Relaxed structures from a DFT study of a free-standing (010) film of 6 cation layers cut from monoclinic (P21/c) ZrO2; with 1 × (3 O replaced by 2 N) on each face per 27 Å² cell

They can include metastable forms, forms that only their symmetry keeps from distorting, and reference structures, such as a clean host or a free molecule. Many lattices were held, and may come from another functional. Learned potentials proposed many of the starting structures, and made any amorphous part.

A film (4 N, 18 O and 12 Zr atoms), relaxed in r2SCAN+rVV10:
34
Lattice="5.1297 0 0 0.84 5.2242 0 0 0 29.1" pbc="T T F"
O 3.31 5.029 6.979
O 5.435 2.31 7.352
Zr 4.35 3.768 8.119
Zr 1.475 0.971 8.19
N 0.799 4.843 9.134
N 2.955 2.449 9.217
O 3.418 5.045 9.582
Zr 3.863 1.046 10.54
Zr 2.089 4.017 10.696
O 0.644 1.013 11.266
O 3.212 2.532 11.937
O 3.632 5.153 12.051
O 0.859 3.558 12.327
Zr 1.629 1.549 13.018
Zr 4.267 3.74 13.465
O 4.991 1.757 14.024
O 2.258 0.137 14.528
O 2.678 2.749 14.572
O 5.411 4.369 15.076
Zr 3.847 1.128 15.635
Zr 2.049 4.162 16.082
O 0.439 0.947 16.773
O 3.212 2.541 17.049
O 3.632 5.145 17.163
O 1.064 3.626 17.834
Zr 1.669 1.406 18.404
Zr 4.283 3.659 18.561
O 2.997 2.434 19.518
N 3.375 5.062 19.883
N 0.378 2.232 19.966
Zr 1.895 3.585 20.91
Zr 3.93 1.157 20.981
O 5.855 4.924 21.748
O 2.891 2.42 22.121

A film (4 N, 18 O and 12 Zr atoms), relaxed in r2SCAN+rVV10:
34
Lattice="5.1297 0 0 0.84 5.2242 0 0 0 29.3" pbc="T T F"
O 3.347 5.042 6.975
O 5.474 2.327 7.35
Zr 4.387 3.783 8.117
Zr 1.513 0.985 8.185
N 0.835 4.861 9.133
N 2.994 2.462 9.216
O 3.453 5.058 9.578
Zr 3.9 1.057 10.535
Zr 2.124 4.034 10.701
O 0.677 1.016 11.277
O 3.246 2.541 11.94
O 3.668 5.161 12.044
O 0.896 3.566 12.326
Zr 1.673 1.557 13.022
Zr 4.296 3.749 13.461
O 5.032 1.772 14.022
O 2.31 0.146 14.523
O 2.726 2.755 14.598
O 5.452 4.388 15.048
Zr 3.916 1.125 15.628
Zr 2.065 4.178 16.091
O 0.508 0.909 16.724
O 3.285 2.536 17.102
O 3.665 5.149 17.197
O 1.015 3.532 17.727
Zr 1.807 1.496 18.355
Zr 4.283 3.672 18.592
O 5.281 1.896 19.513
N 2.81 2.687 19.755
N 2.689 0.008 19.91
Zr 4.036 1.246 20.928
Zr 2.519 3.964 21.242
O 5.86 4.771 21.511
O 3.433 2.542 22.325
